Relaxed surfaces of K2MoO2F4 (Cm)

Miller indices refer to the conventional cell with roughly a = 10.2 Å, b = 5.9 Å, c = 4.7 Å, beta = 90.5°. A slab's termination, or an adsorbate's site, needn't be the most stable one. Unless it was free, the lattice is the bulk crystal's, which may come from another functional.

A (111) slab (16 F, 8 K, 4 Mo and 8 O atoms), relaxed in r2SCAN+rVV10 with the first 14 atoms held:
36
Lattice="5.6951 0 0 -2.8077 6.789 0 0 0 28.3848" pbc="T T F"
O 0.145 2.281 12.22
K 3.053 1.858 12.458
Mo 0.246 3.949 12.62
K 3.032 6.239 12.655
F 0.084 5.978 12.815
F -1.237 3.993 13.848
O 1.499 3.977 13.795
F 1.455 1.204 14.536
F 4.468 1.163 14.647
O 3.049 5.919 15.598
K 0.263 5.496 15.836
Mo 0.264 0.798 15.998
K 3.049 3.089 16.033
F 0.102 2.827 16.193
F 4.03 0.908 7.694
F 1.327 0.638 8.104
O 0.153 5.443 8.786
K 3.036 5.078 9.147
Mo 2.992 0.336 9.158
K 0.071 2.545 9.319
F 2.774 2.412 9.402
O 4.261 0.416 10.334
F 1.622 0.337 10.558
F 1.423 4.376 11.165
F -1.259 4.3 11.289
O 1.515 0.838 17.181
F 4.464 0.862 17.224
F -1.35 4.731 17.998
F 1.692 4.711 18.044
K 0.242 2.567 18.996
O 3.039 2.772 19.299
K 0.257 6.669 19.321
Mo 3.14 4.491 19.527
F 2.983 6.527 19.471
O -1.266 4.626 20.627
F 1.625 4.619 20.659

A (010) slab (16 F, 8 K, 4 Mo and 8 O atoms), relaxed in r2SCAN+rVV10:
36
Lattice="4.6195 0 0 0.0433 9.8309 0 0 0 26.8709" pbc="T T F"
O 1.032 0.839 7.797
F 3.52 9.02 8.04
Mo 0.213 0.122 9.092
F 3.566 1.603 9.222
F 1.045 8.179 9.171
K 1.514 3.149 9.269
K 3.267 6.847 9.316
O 1.084 0.738 10.464
F 3.581 4.141 10.534
O 1.046 5.658 10.548
F 3.655 9.063 10.631
F 1.053 3.306 11.928
Mo 0.206 5.038 11.923
K 3.317 1.59 11.976
F 3.497 6.435 11.953
K 1.486 8.347 12.014
F 3.568 4.074 13.17
O 1.067 5.709 13.245
O 1.045 0.793 13.626
F 3.589 8.989 13.701
Mo 0.184 0.122 14.948
F 3.475 1.519 14.918
K 1.464 3.431 14.857
K 3.339 6.506 14.894
F 1.075 8.222 14.943
F 3.633 4.148 16.24
O 1.024 0.742 16.323
F 3.602 9.057 16.337
O 1.106 5.653 16.407
K 3.246 1.931 17.555
F 3.588 6.519 17.649
K 1.536 8.065 17.602
F 1.024 3.264 17.7
Mo 0.234 5.038 17.779
F 3.498 4.105 18.83
O 1.054 5.755 19.074

A (001) slab (12 F, 6 K, 3 Mo and 6 O atoms), relaxed in r2SCAN+rVV10 with the first 9 atoms held:
27
Lattice="5.6951 0 0 -2.7902 4.9648 0 0 0 27.6352" pbc="T T F"
K 2.934 1.615 12.399
F -1.45 4.18 12.585
F -0.013 1.532 12.694
F 1.563 4.226 12.694
Mo -2.641 4.878 13.932
O 1.402 0.734 14.774
F 4.36 0.781 14.803
O 2.952 3.383 14.774
K 0.166 3.235 15.236
F -1.663 4.305 7.819
K 2.856 1.661 7.87
F -0.173 1.612 8.187
F 1.415 4.326 8.187
Mo -2.698 4.911 9.304
O 1.396 0.737 10.115
O 2.947 3.387 10.115
F 4.366 0.778 10.321
K 0.135 3.253 10.492
K 2.947 1.608 16.935
F -1.426 4.167 17.274
F -0.01 1.537 17.376
F 1.56 4.221 17.376
Mo -2.631 4.872 18.611
O 1.397 0.73 19.467
F 4.385 0.767 19.504
K 0.172 3.232 19.492
O 2.953 3.389 19.467

A (110) slab (12 F, 6 K, 3 Mo and 6 O atoms), relaxed in r2SCAN+rVV10 with the first 9 atoms held:
27
Lattice="4.6195 0 0 0.0217 5.695 0 0 0 28.828" pbc="T T F"
K 3.283 -0.001 12.745
F 3.588 2.746 12.827
F 1.074 1.416 13.574
O 1.056 4.153 13.621
Mo 0.211 2.903 14.444
F 3.588 1.417 15.098
F 3.489 4.1 15.144
O 1.056 2.798 15.936
K 1.507 0.01 16.083
K 3.244 2.926 8.023
F 3.523 5.603 7.967
O 1.008 1.386 8.6
F 1.037 4.263 8.623
Mo 0.216 0.118 9.441
F 3.519 1.338 10.2
F 3.617 4.346 10.242
O 1.083 0.035 10.926
K 1.476 2.921 11.124
K 3.311 2.782 17.638
F 3.575 5.534 17.832
F 1.124 4.261 18.536
O 1.017 1.262 18.627
Mo 0.17 0.006 19.444
F 3.688 4.078 20.027
F 3.434 1.177 20.137
K 1.551 2.862 20.811
O 1.023 5.594 20.94

A (100) slab (12 F, 6 K, 3 Mo and 6 O atoms), relaxed in r2SCAN+rVV10 with the first 9 atoms held:
27
Lattice="4.6195 0 0 0 5.7522 0 0 0 28.6648" pbc="T T F"
K 1.507 0 12.749
F 1.074 2.876 12.695
F 3.588 1.56 13.466
F 3.588 4.192 13.466
Mo 0.211 2.876 14.418
O 1.056 1.535 15.082
O 1.056 4.217 15.082
F 3.489 2.876 15.805
K 3.304 0 15.969
F 1.025 0 7.783
K 1.507 2.876 7.947
F 3.554 1.354 8.621
F 3.554 4.398 8.621
Mo 0.184 0 9.493
O 1.028 1.334 10.184
O 1.028 4.418 10.184
F 3.481 0 10.923
K 3.296 2.876 11.011
K 1.495 2.876 17.58
F 1.117 0 17.671
F 3.634 1.315 18.429
F 3.634 4.437 18.429
Mo 0.27 0 19.398
O 1.095 1.362 20.042
O 1.095 4.39 20.042
K 3.295 2.876 20.556
F 3.532 0 20.754
